Relaxed structures: R3m MoS2(0001) on Fm-3m SnTe(100)

12 cells of MoS2(0001) on 5 of SnTe(100), with [1-210] along [001]; the film is strained by −0.3% and −4.0% in the plane and +1.6% along its normal. The learned potential PET-MAD placed the film on the substrate, for up to three pairs of terminations. DFT then relaxed up to 6 Å on each side of the interface, with the rest of the substrate held and the rest of the film rigid, and the same atoms of each slab alone.

The interface (48 Mo, 96 S, 35 Sn and 35 Te atoms), relaxed in r2SCAN+rVV10:
214
Lattice="4.4811 4.4811 0 -13.4432 8.9622 0 0 0 57.6" pbc="T T F"
Te -2.251 2.232 6.734
Te 2.231 2.232 6.734
Te -6.732 6.713 6.734
Te -2.251 6.714 6.734
Te -6.732 11.195 6.734
Sn 0 0.02 6.838
Sn -4.481 4.501 6.838
Sn 0 4.501 6.838
Sn -8.962 8.982 6.838
Sn -4.481 8.982 6.838
Sn -2.249 2.244 9.756
Sn 2.232 2.244 9.756
Te -4.497 4.472 9.822
Te -0.016 4.472 9.822
Te 4.465 4.472 9.822
Sn -6.73 6.725 9.756
Sn -2.249 6.725 9.756
Te -8.978 8.953 9.822
Te -4.497 8.953 9.822
Sn -6.73 11.206 9.756
Sn 0 0 13.055
Te -2.24 2.24 13.055
Te 2.24 2.241 13.055
Sn -4.481 4.481 13.055
Sn 0 4.481 13.055
Te -6.722 6.722 13.055
Te -2.241 6.722 13.055
Sn -8.962 8.962 13.055
Sn -4.481 8.962 13.055
Te -6.722 11.203 13.055
Te 0 0 16.224
Sn -2.24 2.24 16.224
Sn 2.24 2.241 16.224
Te -4.481 4.481 16.224
Te 0 4.481 16.224
Sn -6.722 6.722 16.224
Sn -2.241 6.722 16.224
Te -8.962 8.962 16.224
Te -4.481 8.962 16.224
Sn -6.722 11.203 16.224
Sn 0 0 19.393
Te -2.24 2.24 19.393
Te 2.24 2.241 19.393
Sn -4.481 4.481 19.393
Sn 0 4.481 19.393
Te -6.722 6.722 19.393
Te -2.241 6.722 19.393
Sn -8.962 8.962 19.393
Sn -4.481 8.962 19.393
Te -6.722 11.203 19.393
Te -4.496 4.502 22.64
Te -0.032 4.484 22.641
Te 4.451 4.486 22.638
Te -8.977 8.986 22.639
Te -4.524 8.956 22.631
Sn -2.237 2.208 22.68
Sn -6.729 6.685 22.674
Sn -2.22 6.708 22.68
Sn -11.192 11.181 22.678
Sn -6.706 11.188 22.675
Sn -4.388 8.9 25.648
Te -2.278 2.218 25.67
Te 2.202 2.236 25.667
Sn -4.424 4.372 25.652
Sn 0.063 4.385 25.654
Te -6.793 6.68 25.663
Te -2.224 6.757 25.671
Sn -8.934 8.844 25.659
Sn -13.344 8.916 25.657
Te -6.718 11.25 25.665
S 0.541 2.717 29.017
S -2.449 3.483 29.047
S 2.789 4.952 29.018
S -0.21 5.714 29.037
S -12.139 8.682 29.023
S -9.887 10.918 29.036
S -5.436 4.223 29.069
S -3.206 6.453 29.085
S -6.162 7.202 29.101
S -9.147 7.934 29.055
S -3.934 9.434 29.079
S -6.912 10.159 29.073
Mo -1.189 2.208 30.601
Mo -4.172 2.957 30.628
Mo 1.053 4.448 30.599
Mo -1.932 5.199 30.636
Mo -10.895 7.434 30.623
Mo -8.654 9.673 30.638
Mo -11.64 10.425 30.596
Mo -9.399 12.665 30.603
Mo -4.922 5.941 30.671
Mo -7.904 6.69 30.655
Mo -2.68 8.181 30.656
Mo -5.664 8.931 30.671
S 0.548 2.713 32.173
S -2.429 3.452 32.199
S -5.419 4.193 32.229
S 2.788 4.954 32.176
S -0.184 5.694 32.197
S -3.176 6.442 32.235
S -6.177 7.197 32.247
S -9.174 7.947 32.215
S -12.154 8.701 32.182
S -3.927 9.44 32.238
S -6.931 10.198 32.223
S -9.92 10.941 32.188
S 0.009 1.013 35.328
S 2.249 3.253 35.328
S -0.738 4 35.328
S -3.725 4.747 35.328
S -6.713 5.494 35.328
S 1.503 6.24 35.328
S -1.485 6.987 35.328
S -4.472 7.734 35.328
S -7.46 8.481 35.328
S -10.447 9.228 35.328
S -5.219 10.722 35.328
S -8.206 11.468 35.328
Mo 0.514 2.746 36.903
Mo -2.473 3.493 36.903
Mo -5.46 4.24 36.903
Mo 2.755 4.987 36.903
Mo -0.232 5.734 36.903
Mo -3.22 6.481 36.903
Mo -6.207 7.227 36.903
Mo -9.194 7.974 36.903
Mo -12.182 8.721 36.903
Mo -3.967 9.468 36.903
Mo -6.954 10.215 36.903
Mo -9.941 10.962 36.903
S 0.01 1.013 38.477
S 2.25 3.253 38.477
S -0.737 4 38.477
S -3.725 4.747 38.477
S -6.712 5.494 38.477
S 1.503 6.241 38.477
S -1.484 6.988 38.477
S -4.472 7.735 38.477
S -7.459 8.481 38.477
S -10.446 9.228 38.477
S -5.218 10.722 38.477
S -8.206 11.469 38.477
S -1.236 2.257 41.627
S -4.223 3.004 41.627
S 1.005 4.498 41.627
S -1.983 5.245 41.627
S -4.97 5.992 41.627
S -7.957 6.738 41.627
S -10.945 7.485 41.627
S -2.73 8.232 41.627
S -5.717 8.979 41.627
S -8.704 9.726 41.627
S -11.692 10.473 41.627
S -9.451 12.713 41.627
Mo 0.017 1.004 43.202
Mo 2.257 3.244 43.202
Mo -0.73 3.991 43.202
Mo -3.718 4.738 43.202
Mo -6.705 5.485 43.202
Mo 1.51 6.232 43.202
Mo -1.477 6.979 43.202
Mo -4.465 7.725 43.202
Mo -7.452 8.472 43.202
Mo -10.439 9.219 43.202
Mo -5.211 10.713 43.202
Mo -8.199 11.46 43.202
S -1.235 2.258 44.776
S -4.223 3.004 44.776
S 1.005 4.498 44.776
S -1.982 5.245 44.776
S -4.969 5.992 44.776
S -7.957 6.739 44.776
S -10.944 7.485 44.776
S -2.729 8.232 44.776
S -5.716 8.979 44.776
S -8.704 9.726 44.776
S -11.691 10.473 44.776
S -9.451 12.713 44.776
S 0.466 2.801 47.812
S -2.521 3.548 47.812
S -5.508 4.295 47.812
S 2.707 5.042 47.812
S -0.28 5.789 47.812
S -3.268 6.536 47.812
S -6.255 7.282 47.812
S -9.243 8.029 47.812
S -12.23 8.776 47.812
S -4.015 9.523 47.812
S -7.002 10.27 47.812
S -9.989 11.017 47.812
Mo -1.269 2.292 49.386
Mo -4.256 3.039 49.386
Mo 0.971 4.533 49.386
Mo -2.016 5.28 49.386
Mo -5.003 6.027 49.386
Mo -7.991 6.774 49.386
Mo -10.978 7.52 49.386
Mo -2.763 8.267 49.386
Mo -5.75 9.014 49.386
Mo -8.738 9.761 49.386
Mo -11.725 10.508 49.386
Mo -9.485 12.748 49.386
S 0.467 2.8 50.961
S -2.52 3.547 50.961
S -5.508 4.294 50.961
S 2.707 5.041 50.961
S -0.28 5.787 50.961
S -3.267 6.534 50.961
S -6.255 7.281 50.961
S -9.242 8.028 50.961
S -12.229 8.775 50.961
S -4.014 9.522 50.961
S -7.002 10.268 50.961
S -9.989 11.015 50.961

The strained slab of R3m MoS2(0001) alone (48 Mo and 96 S atoms), relaxed in r2SCAN+rVV10:
144
Lattice="4.4811 4.4811 0 -13.4432 8.9622 0 0 0 35.84" pbc="T T F"
S 0.547 2.71 6.978
S -2.44 3.457 6.978
S -5.428 4.204 6.978
S 2.787 4.95 6.979
S -0.2 5.696 6.979
S -3.187 6.443 6.979
S -6.174 7.19 6.979
S -9.162 7.937 6.979
S -12.149 8.684 6.979
S -3.934 9.431 6.978
S -6.921 10.178 6.978
S -9.909 10.925 6.978
Mo -1.186 2.203 8.555
Mo -4.174 2.95 8.555
Mo 1.054 4.443 8.556
Mo -1.933 5.19 8.556
Mo -4.92 5.937 8.556
Mo -7.908 6.684 8.556
Mo -10.895 7.431 8.556
Mo -2.68 8.178 8.555
Mo -5.667 8.925 8.555
Mo -8.655 9.671 8.555
Mo -11.642 10.418 8.555
Mo -9.402 12.659 8.556
S 0.547 2.709 10.131
S -2.44 3.456 10.131
S -5.428 4.203 10.131
S 2.788 4.951 10.131
S -0.2 5.698 10.131
S -3.187 6.444 10.132
S -6.175 7.191 10.131
S -9.162 7.938 10.131
S -12.149 8.685 10.131
S -3.934 9.431 10.131
S -6.922 10.178 10.131
S -9.909 10.924 10.131
S 0.009 1.013 13.196
S 2.25 3.253 13.196
S -0.738 4 13.196
S -3.725 4.747 13.196
S -6.713 5.494 13.196
S 1.503 6.241 13.196
S -1.485 6.988 13.196
S -4.472 7.734 13.196
S -7.459 8.481 13.196
S -10.447 9.228 13.196
S -5.219 10.722 13.196
S -8.206 11.469 13.196
Mo 0.515 2.747 14.771
Mo -2.473 3.493 14.771
Mo -5.46 4.24 14.771
Mo 2.755 4.987 14.771
Mo -0.232 5.734 14.771
Mo -3.22 6.481 14.771
Mo -6.207 7.228 14.771
Mo -9.194 7.974 14.771
Mo -12.182 8.721 14.771
Mo -3.966 9.468 14.771
Mo -6.954 10.215 14.771
Mo -9.941 10.962 14.771
S 0.01 1.013 16.345
S 2.25 3.254 16.345
S -0.737 4 16.345
S -3.725 4.747 16.345
S -6.712 5.494 16.345
S 1.503 6.241 16.345
S -1.484 6.988 16.345
S -4.471 7.735 16.345
S -7.459 8.482 16.345
S -10.446 9.228 16.345
S -5.218 10.722 16.345
S -8.206 11.469 16.345
S -1.236 2.257 19.495
S -4.223 3.004 19.495
S 1.005 4.498 19.495
S -1.983 5.245 19.495
S -4.97 5.992 19.495
S -7.957 6.739 19.495
S -10.945 7.486 19.495
S -2.729 8.232 19.495
S -5.717 8.979 19.495
S -8.704 9.726 19.495
S -11.692 10.473 19.495
S -9.451 12.713 19.495
Mo 0.017 1.004 21.07
Mo 2.257 3.244 21.07
Mo -0.73 3.991 21.07
Mo -3.718 4.738 21.07
Mo -6.705 5.485 21.07
Mo 1.51 6.232 21.07
Mo -1.477 6.979 21.07
Mo -4.464 7.726 21.07
Mo -7.452 8.472 21.07
Mo -10.439 9.219 21.07
Mo -5.211 10.713 21.07
Mo -8.199 11.46 21.07
S -1.235 2.258 22.644
S -4.223 3.005 22.644
S 1.005 4.498 22.644
S -1.982 5.245 22.644
S -4.969 5.992 22.644
S -7.957 6.739 22.644
S -10.944 7.486 22.644
S -2.729 8.232 22.644
S -5.716 8.979 22.644
S -8.704 9.726 22.644
S -11.691 10.473 22.644
S -9.45 12.714 22.644
S 0.466 2.802 25.68
S -2.521 3.549 25.68
S -5.508 4.295 25.68
S 2.707 5.042 25.68
S -0.28 5.789 25.68
S -3.268 6.536 25.68
S -6.255 7.283 25.68
S -9.242 8.03 25.68
S -12.23 8.776 25.68
S -4.014 9.523 25.68
S -7.002 10.27 25.68
S -9.989 11.017 25.68
Mo -1.269 2.293 27.254
Mo -4.256 3.039 27.254
Mo 0.971 4.533 27.254
Mo -2.016 5.28 27.254
Mo -5.003 6.027 27.254
Mo -7.991 6.774 27.254
Mo -10.978 7.521 27.254
Mo -2.763 8.267 27.254
Mo -5.75 9.014 27.254
Mo -8.738 9.761 27.254
Mo -11.725 10.508 27.254
Mo -9.484 12.749 27.254
S 0.467 2.8 28.829
S -2.52 3.547 28.829
S -5.508 4.294 28.829
S 2.708 5.041 28.829
S -0.28 5.788 28.829
S -3.267 6.535 28.829
S -6.255 7.281 28.829
S -9.242 8.028 28.829
S -12.229 8.775 28.829
S -4.014 9.522 28.829
S -7.001 10.269 28.829
S -9.989 11.015 28.829
